Relaxed structures: ZnS0.125Se0.875/ZnS0.25Se0.75 on ZnS0.875Se0.125(001)

Each layer is strained to the substrate's lattice, and an alloy is one quasirandom cell.

Bulk ZnS0.125Se0.875, strained in its (001) plane (2 S, 14 Se and 16 Zn atoms), relaxed in r2SCAN+rVV10:
32
Lattice="7.6452 0 0 0 7.6452 0 0 0 11.7115" pbc="T T T"
Zn 0.003 3.818 0.741
Zn 3.82 3.824 0.731
Zn 0.064 0.007 0.804
Zn 3.76 0 0.795
S 1.92 0.016 2.218
Se 5.728 0.012 2.21
Se 1.919 3.811 2.216
Se 5.727 3.809 2.211
Zn 1.914 5.796 3.603
Zn 1.969 1.854 3.663
Zn 5.672 1.909 3.713
Zn 5.733 5.734 3.663
Se 0.01 1.905 5.102
S 3.809 1.903 5.103
Se 0.016 5.739 5.107
Se 3.808 5.739 5.111
Zn 3.823 0.062 6.525
Zn 3.816 3.757 6.517
Zn 7.644 0.002 6.584
Zn 0.004 3.819 6.579
Se 1.926 0.009 8.031
Se 5.719 0.007 8.033
Se 1.926 3.812 8.034
Se 5.718 3.815 8.037
Zn 1.912 1.91 9.518
Zn 5.734 1.904 9.528
Zn 1.919 5.734 9.499
Zn 5.727 5.742 9.518
Se 0.008 1.896 10.998
Se 3.816 1.895 10.999
Se 0.01 5.75 10.995
Se 3.813 5.75 10.996

Bulk ZnS0.25Se0.75, strained in its (001) plane (4 S, 12 Se and 16 Zn atoms), relaxed in r2SCAN+rVV10:
32
Lattice="7.6452 0 0 0 7.6452 0 0 0 11.5535" pbc="T T T"
Zn 0.057 0.064 0.729
Zn 3.761 0.07 0.736
Zn 0.001 3.758 0.669
Zn 3.819 3.751 0.678
S 1.902 0.036 2.147
Se 5.738 0.031 2.147
Se 5.74 3.791 2.149
Se 1.904 3.797 2.152
Zn 1.907 5.801 3.518
Zn 1.853 1.855 3.606
Zn 5.735 5.735 3.577
Zn 5.796 1.909 3.667
S 0.016 1.904 5.038
Se 3.81 1.906 5.037
Se 0.014 5.74 5.037
Se 3.807 5.74 5.033
Zn 0.01 3.757 6.446
Zn 3.823 0.005 6.512
Zn 0.002 0.065 6.453
Zn 3.816 3.818 6.507
Se 1.898 0.033 7.962
Se 5.749 0.033 7.958
Se 1.898 3.788 7.965
Se 5.75 3.789 7.961
Zn 1.905 5.734 9.38
Zn 5.741 5.74 9.385
Zn 1.911 1.909 9.5
Zn 5.734 1.902 9.505
S 0.006 1.896 10.846
S 3.816 1.895 10.844
Se 0.006 5.748 10.857
Se 3.817 5.747 10.855

A superlattice of the two layers (10 S, 38 Se and 48 Zn atoms), relaxed in r2SCAN:
96
Lattice="7.6452 0 0 0 7.6452 0 0 0 34.8975" pbc="T T T"
Zn 0.023 3.752 0.671
Zn 3.807 3.831 0.72
Zn 0.064 0.067 0.766
Zn 3.759 7.642 0.797
S 1.908 0.026 2.204
Se 5.738 0.025 2.19
Se 1.905 3.805 2.199
Se 5.745 3.799 2.162
Zn 5.751 5.727 3.616
Zn 1.898 5.798 3.579
Zn 1.969 1.857 3.653
Zn 5.674 1.919 3.701
Se 0.01 1.908 5.095
S 3.811 1.905 5.089
Se 0.011 5.742 5.096
Se 3.815 5.74 5.066
Zn 3.825 0.053 6.503
Zn 3.816 3.769 6.489
Zn 7.644 0.004 6.58
Zn 0.004 3.823 6.572
Se 1.931 0.01 8.022
Se 5.715 0.008 8.023
Se 1.931 3.816 8.02
Se 5.713 3.82 8.022
Zn 1.913 1.915 9.512
Zn 5.732 1.909 9.516
Zn 1.92 5.733 9.494
Zn 5.727 5.743 9.51
Se 0.004 1.902 10.992
Se 3.819 1.903 10.994
Se 0.008 5.747 10.99
Se 3.816 5.746 10.992
Zn 0.059 0.008 12.507
Zn 3.765 0.001 12.494
Zn 3.831 3.825 12.452
Zn 7.636 3.819 12.459
S 1.921 0.015 13.908
Se 5.725 0.01 13.916
Se 1.918 3.813 13.921
Se 5.726 3.808 13.951
Zn 1.924 5.799 15.298
Zn 1.965 1.851 15.352
Zn 5.666 1.888 15.442
Zn 5.726 5.749 15.392
Se 0.021 1.882 16.808
S 3.788 1.88 16.813
Se 0.03 5.765 16.81
Se 3.795 5.754 16.838
Zn 3.8 3.743 18.203
Zn 0.015 3.824 18.236
Zn 0.06 0.001 18.334
Zn 3.755 0.068 18.284
S 1.915 0.021 19.727
Se 5.723 0.019 19.715
Se 1.913 3.803 19.719
Se 5.727 3.801 19.687
Zn 1.922 5.793 21.105
Zn 1.852 1.855 21.166
Zn 5.796 1.918 21.213
Zn 5.721 5.725 21.154
S 0.012 1.901 22.599
Se 3.813 1.907 22.599
Se 0.011 5.737 22.605
Se 3.809 5.737 22.627
Zn -0.001 0.064 24.028
Zn 0.012 3.751 24.015
Zn 3.824 0.015 24.092
Zn 3.819 3.807 24.089
Se 1.896 0.036 25.539
Se 5.75 0.036 25.538
Se 1.896 3.784 25.541
Se 5.755 3.787 25.538
Zn 1.905 5.732 26.954
Zn 5.741 5.739 26.963
Zn 1.911 1.911 27.084
Zn 5.735 1.905 27.087
S 0.005 1.9 28.43
S 3.818 1.9 28.431
Se 0.006 5.745 28.437
Se 3.818 5.742 28.436
Zn 3.834 3.753 29.829
Zn 7.638 3.76 29.813
Zn 0.055 0.063 29.86
Zn 3.765 0.067 29.87
S 1.902 0.036 31.275
Se 5.741 0.03 31.286
Se 1.903 3.795 31.289
Se 5.745 3.788 31.319
Zn 1.897 5.803 32.646
Zn 1.855 1.852 32.738
Zn 5.741 5.748 32.739
Zn 5.801 1.889 32.832
S 0.034 1.881 34.196
Se 3.799 1.888 34.19
Se 0.026 5.761 34.197
Se 3.791 5.761 34.168
